Relaxed structures: Fm-3m NiSi2(111) on P-6m2 WC(10-11)

8 cells of NiSi2(111) on 9 of WC(10-11), with [10-1] along [10-1-2]; the film is strained by −0.3% and −0.7% in the plane and +0.5% along its normal. The learned potential PET-MAD placed the film on the substrate, for up to three pairs of terminations. DFT then relaxed up to 6 Å on each side of the interface, with the rest of the substrate held and the rest of the film rigid, and the same atoms of each slab alone.

The interface (63 C, 32 Ni, 64 Si and 63 W atoms), relaxed in r2SCAN+rVV10:
222
Lattice="0 7.5774 0 -13.0721 3.7887 0 0 0 38.4" pbc="T T F"
C -8.717 2.945 7.045
C -5.812 2.945 7.045
C -2.908 2.945 7.045
C -0.003 2.945 7.045
C -10.17 6.734 7.045
C -7.265 6.734 7.045
C -4.36 6.734 7.045
C -1.455 6.734 7.045
C -11.622 10.522 7.045
W -4.355 1.397 7.331
W -1.45 1.397 7.331
W -11.618 5.185 7.331
W -8.713 5.185 7.331
W -5.808 5.185 7.331
W -2.903 5.185 7.331
W -13.07 8.974 7.331
W -10.165 8.974 7.331
W -7.26 8.974 7.331
C -2.905 0.858 8.887
C -0.001 0.858 8.887
C -10.168 4.646 8.887
C -7.263 4.646 8.887
C -4.358 4.646 8.887
C -1.453 4.646 8.887
C -11.62 8.435 8.887
C -8.715 8.435 8.887
C -5.81 8.435 8.887
W -8.716 3.023 9.18
W -5.811 3.023 9.18
W -2.906 3.023 9.18
W -0.001 3.023 9.18
W -10.168 6.812 9.18
W -7.263 6.812 9.18
W -4.358 6.812 9.18
W -1.453 6.812 9.18
W -11.62 10.601 9.18
C -7.264 2.513 10.783
C -4.359 2.513 10.783
C -1.454 2.513 10.783
C -11.621 6.301 10.783
C -8.716 6.301 10.783
C -5.811 6.301 10.783
C -2.906 6.301 10.783
C -0.001 6.301 10.783
C -10.169 10.09 10.783
W -2.905 0.902 11.087
W 0 0.901 11.087
W -10.167 4.69 11.087
W -7.262 4.69 11.087
W -4.357 4.69 11.087
W -1.452 4.69 11.087
W -11.62 8.479 11.087
W -8.715 8.479 11.087
W -5.81 8.479 11.087
C -11.62 4.182 12.666
C -8.715 4.182 12.666
C -5.81 4.182 12.666
C -2.905 4.182 12.666
C 0 4.182 12.666
C -10.167 7.971 12.666
C -7.262 7.971 12.666
C -4.357 7.971 12.666
C -1.452 7.971 12.666
W -7.262 2.566 12.979
W -4.357 2.566 12.979
W -1.452 2.566 12.979
W -11.62 6.355 12.979
W -8.715 6.355 12.979
W -5.81 6.355 12.979
W -2.905 6.355 12.979
W 0 6.355 12.979
W -10.167 10.143 12.979
C -5.807 2.06 14.548
C -7.26 5.85 14.545
C -8.718 9.633 14.545
C -2.9 2.058 14.558
C -10.168 5.848 14.555
C -4.351 5.847 14.554
C -1.452 5.848 14.556
C -13.07 5.852 14.567
C -11.623 9.633 14.56
W -8.716 4.233 14.843
W -5.806 4.233 14.848
W -7.258 8.025 14.842
W -1.451 0.447 14.857
W -11.62 4.238 14.862
W -2.901 4.232 14.859
W 0.001 4.229 14.862
W -10.17 8.021 14.859
W -4.35 8.03 14.855
C -10.167 3.736 16.42
C -7.259 3.739 16.383
C -4.348 3.73 16.449
C -1.45 3.726 16.438
C -8.715 7.524 16.418
C -5.804 7.529 16.42
C -2.904 7.536 16.429
C -13.07 11.317 16.441
C -11.616 7.513 16.471
W -5.81 2.112 16.741
W -7.248 5.913 16.73
W -4.345 5.908 16.734
W -1.46 5.911 16.747
W -8.718 9.686 16.734
W -2.894 2.098 16.768
W -13.066 5.901 16.783
W -10.156 5.895 16.76
W -11.628 9.683 16.753
C -0.009 5.402 18.219
C -7.283 9.214 18.236
C -4.36 1.58 18.339
C -1.449 1.608 18.299
C -11.563 5.411 18.335
C -8.687 5.389 18.275
C -5.765 5.433 18.267
C -2.95 5.409 18.326
C -10.179 9.157 18.303
W -7.2 3.83 18.524
W -8.72 7.566 18.549
W -10.091 3.748 18.59
W -13.009 3.776 18.61
W -4.369 3.767 18.619
W -1.511 3.827 18.568
W -2.887 7.54 18.636
W -5.878 7.6 18.576
W -11.664 7.57 18.661
Si -4.466 5.856 19.903
Si -4.276 1.482 20.291
Si -11.026 5.277 20.261
Si -10.651 9.259 20.253
Si -7.433 6.894 20.617
Si -0.767 2.939 20.656
Si -1.111 6.941 20.672
Si -7.55 3.064 20.77
Ni -9.779 7.123 21.074
Ni -3.049 3.212 21.157
Ni -12.876 8.797 21.221
Ni -6.395 4.974 21.314
Ni -9.698 3.308 21.428
Ni -3.194 7.105 21.392
Ni -6.335 8.756 21.392
Ni -12.905 4.915 21.469
Si -5.23 3.145 21.993
Si -2.066 5.099 21.972
Si -8.603 5.171 22.008
Si -8.603 8.866 22.024
Si -2.039 1.327 22.114
Si -11.835 6.915 22.082
Si -5.309 6.871 22.138
Si -11.829 10.666 22.151
Si -3.104 3.2 23.503
Si -9.666 6.996 23.495
Si -6.355 5.025 23.596
Si -3.129 6.985 23.636
Si -12.906 8.825 23.552
Si -6.348 8.829 23.637
Si -9.675 3.202 23.657
Si -12.914 5.005 23.698
Ni -2.029 1.309 24.447
Ni -5.259 3.147 24.42
Ni -8.554 5.118 24.386
Ni -2.003 5.075 24.364
Ni -11.812 6.939 24.411
Ni -8.557 8.856 24.381
Ni -5.293 6.918 24.469
Ni -11.838 10.691 24.493
Si -7.461 3.18 25.15
Si -4.202 1.261 25.197
Si -0.925 3.187 25.188
Si -10.733 5.047 25.187
Si -4.18 5.035 25.189
Si -7.463 6.97 25.203
Si -0.947 6.958 25.2
Si -10.726 8.823 25.203
Si -2.007 1.259 26.749
Si -5.275 3.153 26.749
Si -8.543 5.048 26.749
Si -2.007 5.048 26.749
Si -11.811 6.942 26.749
Si -5.275 6.942 26.749
Si -8.543 8.836 26.749
Si -11.811 10.731 26.749
Ni -4.189 1.26 27.509
Ni -7.457 3.154 27.509
Ni -0.921 3.154 27.509
Ni -10.725 5.048 27.509
Ni -4.189 5.048 27.509
Ni -7.457 6.942 27.509
Ni -0.921 6.942 27.509
Ni -10.725 8.837 27.509
Si -9.638 3.155 28.314
Si -3.102 3.155 28.314
Si -12.906 5.049 28.314
Si -6.37 5.049 28.314
Si -9.638 6.944 28.314
Si -3.102 6.944 28.314
Si -12.906 8.838 28.314
Si -6.37 8.838 28.314
Si -4.187 1.259 29.874
Si -7.455 3.153 29.874
Si -0.919 3.153 29.874
Si -10.723 5.047 29.874
Si -4.187 5.047 29.874
Si -7.455 6.942 29.874
Si -0.919 6.942 29.874
Si -10.723 8.836 29.874
Ni -9.637 3.153 30.604
Ni -3.101 3.153 30.604
Ni -12.905 5.047 30.604
Ni -6.369 5.047 30.604
Ni -9.637 6.941 30.604
Ni -3.101 6.941 30.604
Ni -12.905 8.836 30.604
Ni -6.369 8.836 30.604
Si -2.014 1.261 31.37
Si -5.282 3.155 31.37
Si -8.55 5.05 31.37
Si -2.014 5.05 31.37
Si -11.818 6.944 31.37
Si -5.282 6.944 31.37
Si -8.55 8.838 31.37
Si -11.818 10.732 31.37

The strained slab of Fm-3m NiSi2(111) alone (32 Ni and 64 Si atoms), relaxed in r2SCAN+rVV10:
96
Lattice="0 7.5774 0 -13.0721 3.7887 0 0 0 24" pbc="T T F"
Si -4.154 1.262 6.644
Si -7.421 3.156 6.644
Si -0.885 3.156 6.644
Si -10.69 5.051 6.644
Si -4.154 5.051 6.644
Si -7.421 6.945 6.644
Si -0.885 6.945 6.644
Si -10.69 8.839 6.644
Ni -9.606 3.158 7.369
Ni -3.07 3.158 7.369
Ni -12.874 5.052 7.369
Ni -6.338 5.052 7.369
Ni -9.606 6.946 7.369
Ni -3.07 6.946 7.369
Ni -12.874 8.841 7.369
Ni -6.338 8.841 7.369
Si -1.982 1.264 8.073
Si -5.25 3.159 8.073
Si -8.518 5.053 8.073
Si -1.982 5.053 8.073
Si -11.786 6.947 8.073
Si -5.25 6.947 8.073
Si -8.518 8.842 8.073
Si -11.786 10.736 8.073
Si -9.616 3.15 9.645
Si -3.079 3.15 9.645
Si -12.883 5.044 9.645
Si -6.347 5.044 9.645
Si -9.616 6.939 9.645
Si -3.079 6.939 9.645
Si -12.883 8.833 9.645
Si -6.348 8.833 9.645
Ni -1.991 1.253 10.441
Ni -5.259 3.147 10.441
Ni -8.527 5.042 10.441
Ni -1.991 5.042 10.441
Ni -11.795 6.936 10.441
Ni -5.259 6.936 10.441
Ni -8.527 8.831 10.441
Ni -11.795 10.725 10.441
Si -4.172 1.252 11.22
Si -7.44 3.146 11.22
Si -0.904 3.146 11.22
Si -10.708 5.04 11.22
Si -4.172 5.04 11.22
Si -7.44 6.935 11.22
Si -0.904 6.935 11.22
Si -10.708 8.829 11.22
Si -1.989 1.241 12.775
Si -5.257 3.135 12.775
Si -8.525 5.029 12.775
Si -1.989 5.029 12.775
Si -11.793 6.924 12.775
Si -5.257 6.924 12.775
Si -8.525 8.818 12.775
Si -11.793 10.712 12.775
Ni -4.171 1.241 13.535
Ni -7.439 3.136 13.535
Ni -0.903 3.136 13.535
Ni -10.707 5.03 13.535
Ni -4.171 5.03 13.535
Ni -7.439 6.924 13.535
Ni -0.903 6.924 13.535
Ni -10.707 8.819 13.535
Si -9.62 3.137 14.339
Si -3.083 3.137 14.339
Si -12.888 5.031 14.339
Si -6.351 5.031 14.339
Si -9.62 6.925 14.339
Si -3.083 6.925 14.339
Si -12.888 8.82 14.339
Si -6.351 8.82 14.339
Si -4.169 1.24 15.899
Si -7.437 3.135 15.899
Si -0.901 3.135 15.899
Si -10.705 5.029 15.899
Si -4.169 5.029 15.899
Si -7.437 6.923 15.899
Si -0.901 6.923 15.899
Si -10.705 8.818 15.899
Ni -9.619 3.134 16.629
Ni -3.083 3.134 16.629
Ni -12.887 5.029 16.629
Ni -6.351 5.029 16.629
Ni -9.619 6.923 16.629
Ni -3.083 6.923 16.629
Ni -12.887 8.817 16.629
Ni -6.351 8.817 16.629
Si -1.996 1.242 17.396
Si -5.264 3.137 17.396
Si -8.532 5.031 17.396
Si -1.996 5.031 17.396
Si -11.8 6.926 17.396
Si -5.264 6.926 17.396
Si -8.532 8.82 17.396
Si -11.8 10.714 17.396
